Relaxed structures: P63/mcm Zr5Al3C(10-10) on Fm-3m ScAs(100)

2 cells of Zr5Al3C(10-10) on 6 of ScAs(100), with [0001] along [001]; the film is strained by −1.1% and −2.6% in the plane and +1.4% along its normal. The learned potential PET-MAD placed the film on the substrate, for up to three pairs of terminations. DFT then relaxed up to 6 Å on each side of the interface, with the rest of the substrate held and the rest of the film rigid, and the same atoms of each slab alone.

The interface (24 Al, 30 As, 8 C, 30 Sc and 40 Zr atoms), relaxed in r2SCAN+rVV10:
132
Lattice="3.868 3.868 0 -11.6041 11.6041 0 0 0 40.32" pbc="T T F"
As -1.932 1.936 7.104
As 1.936 1.936 7.104
As -5.8 5.804 7.104
As -1.932 5.804 7.104
As -9.668 9.672 7.104
As -5.8 9.672 7.104
Sc -0.002 0.005 7.284
Sc -3.87 3.873 7.284
Sc -0.002 3.873 7.284
Sc -7.738 7.741 7.284
Sc -3.87 7.741 7.284
Sc -7.738 11.609 7.284
As -0.001 0.001 9.923
Sc -1.934 1.936 9.902
Sc 1.934 1.936 9.902
As -3.869 3.869 9.923
As -0.001 3.869 9.923
Sc -5.802 5.804 9.902
Sc -1.934 5.804 9.902
As -7.737 7.737 9.923
As -3.869 7.737 9.923
Sc -9.67 9.672 9.902
Sc -5.802 9.672 9.902
As -7.737 11.605 9.923
Sc 0 0 12.641
As -1.934 1.934 12.641
As 1.934 1.934 12.641
Sc -3.868 3.868 12.641
Sc 0 3.868 12.641
As -5.802 5.802 12.641
As -1.934 5.802 12.641
Sc -7.736 7.736 12.641
Sc -3.868 7.736 12.641
As -9.67 9.67 12.641
As -5.802 9.67 12.641
Sc -7.736 11.604 12.641
As -0.01 3.876 15.286
Sc -1.943 5.81 15.329
Sc 1.939 5.795 15.328
As 0.006 7.729 15.286
Sc 1.923 1.944 15.37
As 3.868 3.866 15.388
As -3.872 7.739 15.388
Sc -5.807 9.672 15.357
Sc -1.926 9.661 15.37
As -7.747 11.612 15.391
As -3.863 11.596 15.391
Sc -5.803 13.535 15.357
Sc -0.058 3.922 17.824
Sc 0.05 7.683 17.825
Sc -3.772 11.5 18.021
Sc -7.844 11.707 18.021
Sc -0.048 0.057 18.05
Sc -3.816 7.692 18.051
As 1.865 2.007 18.201
As -5.735 5.738 18.2
As -5.875 9.737 18.259
As -5.742 13.469 18.259
As -1.923 5.79 18.431
As 1.913 5.813 18.436
Al 0.801 3.026 20.316
Al -0.851 8.544 20.315
Al -5.007 8.844 20.402
Al -6.639 14.336 20.402
Zr -1.955 3.867 20.574
Zr -0.009 5.788 20.601
Zr -7.752 9.666 20.575
Zr -5.814 11.595 20.609
Zr -2.628 10.339 21.491
Zr -9.015 12.847 21.491
Zr 3.174 4.531 21.579
Zr -3.214 7.05 21.58
Al -2.376 2.381 23.069
Zr 0.612 3.236 23.111
Al -1.526 5.338 23.069
C -4.866 6.77 23.139
Al -8.171 8.183 23.069
Zr -0.65 8.348 23.111
C -2.931 8.704 23.14
Al -7.334 11.14 23.068
C -10.645 12.548 23.138
C -8.712 14.482 23.139
Zr -5.199 9.051 23.152
Zr -6.443 14.138 23.152
Zr -2.616 10.331 24.74
Zr -9.026 12.856 24.74
Zr 3.183 4.532 24.752
Zr -3.221 7.051 24.753
Zr -0.017 5.793 25.509
Zr -5.819 11.595 25.509
Zr -1.952 3.86 25.563
Zr -7.754 9.662 25.563
Al 0.775 3.091 26.015
Al -0.816 8.49 26.013
Al -5.027 8.893 26.015
Al -6.618 14.292 26.013
Al 2.088 5.589 27.479
Al -2.122 5.996 27.484
Al -3.714 11.391 27.479
Al -7.924 11.798 27.484
Zr 0.951 0.957 27.933
Zr -4.851 6.759 27.933
Zr 2.882 2.893 27.988
Zr -2.92 8.695 27.988
Zr -0.319 4.153 28.734
Zr 0.287 7.43 28.734
Zr -6.121 9.955 28.734
Zr -5.515 13.232 28.734
C -1.951 3.858 30.349
C -0.018 5.791 30.345
C -7.753 9.66 30.349
C -5.821 11.593 30.345
Al 1.346 2.442 30.399
Al -5.249 5.272 30.404
Zr 2.262 5.435 30.373
Zr -2.295 6.149 30.376
Al -4.456 8.244 30.399
Al -11.051 11.074 30.404
Zr -3.541 11.237 30.373
Zr -8.097 11.951 30.376
Zr -0.313 4.154 31.951
Zr 0.289 7.43 31.951
Zr -6.115 9.956 31.951
Zr -5.513 13.232 31.951
Zr 0.955 0.966 32.844
Zr 2.877 2.882 32.782
Zr -4.847 6.768 32.844
Zr -2.925 8.684 32.782
Al 2.069 5.621 33.288
Al -2.104 5.952 33.285
Al -3.734 11.423 33.288
Al -7.906 11.754 33.285

The strained slab of P63/mcm Zr5Al3C(10-10) alone (24 Al, 8 C and 40 Zr atoms), relaxed in r2SCAN+rVV10:
72
Lattice="3.868 3.868 0 -11.6041 11.6041 0 0 0 26.88" pbc="T T F"
Al 0.814 3.1 6.885
Al -0.868 8.482 6.886
Al -4.988 8.902 6.885
Al -6.67 14.284 6.886
Zr -1.961 3.86 7.23
Zr -7.763 9.662 7.23
Zr -0.025 5.792 7.502
Zr -5.827 11.594 7.502
Zr 3.185 4.534 8.215
Zr -3.237 7.051 8.215
Zr -2.617 10.336 8.215
Zr -9.039 12.853 8.215
C 0.941 0.957 9.807
Al -2.295 2.407 9.785
C 2.875 2.891 9.811
Zr 0.617 3.262 9.822
Al -1.624 5.311 9.785
C -4.861 6.759 9.807
Al -8.097 8.209 9.785
Zr -0.668 8.323 9.822
C -2.927 8.693 9.811
Zr -5.185 9.064 9.822
Al -7.426 11.113 9.785
Zr -6.47 14.125 9.822
Zr 3.191 4.529 11.444
Zr -3.244 7.055 11.444
Zr -2.611 10.331 11.444
Zr -9.046 12.857 11.444
Zr -0.024 5.793 12.201
Zr -5.826 11.595 12.201
Zr -1.959 3.86 12.256
Zr -7.761 9.662 12.256
Al 0.767 3.091 12.708
Al -0.823 8.49 12.706
Al -5.035 8.893 12.708
Al -6.625 14.292 12.706
Al 2.081 5.589 14.172
Al -2.13 5.996 14.176
Al -3.721 11.391 14.172
Al -7.932 11.798 14.176
Zr 0.943 0.957 14.625
Zr -4.859 6.759 14.625
Zr 2.875 2.894 14.68
Zr -2.927 8.696 14.68
Zr -0.327 4.153 15.427
Zr 0.28 7.43 15.426
Zr -6.129 9.955 15.427
Zr -5.522 13.232 15.426
C -1.959 3.858 17.042
C -0.026 5.791 17.038
C -7.761 9.66 17.042
C -5.828 11.593 17.038
Al 1.338 2.442 17.091
Al -5.257 5.272 17.097
Zr 2.254 5.435 17.066
Zr -2.302 6.149 17.069
Al -4.464 8.244 17.091
Al -11.059 11.074 17.097
Zr -3.548 11.237 17.066
Zr -8.104 11.951 17.069
Zr -0.321 4.154 18.644
Zr 0.281 7.43 18.643
Zr -6.123 9.956 18.644
Zr -5.521 13.232 18.643
Zr 0.947 0.966 19.536
Zr 2.87 2.882 19.475
Zr -4.855 6.768 19.536
Zr -2.932 8.684 19.475
Al 2.061 5.621 19.98
Al -2.112 5.952 19.977
Al -3.741 11.423 19.98
Al -7.914 11.754 19.977
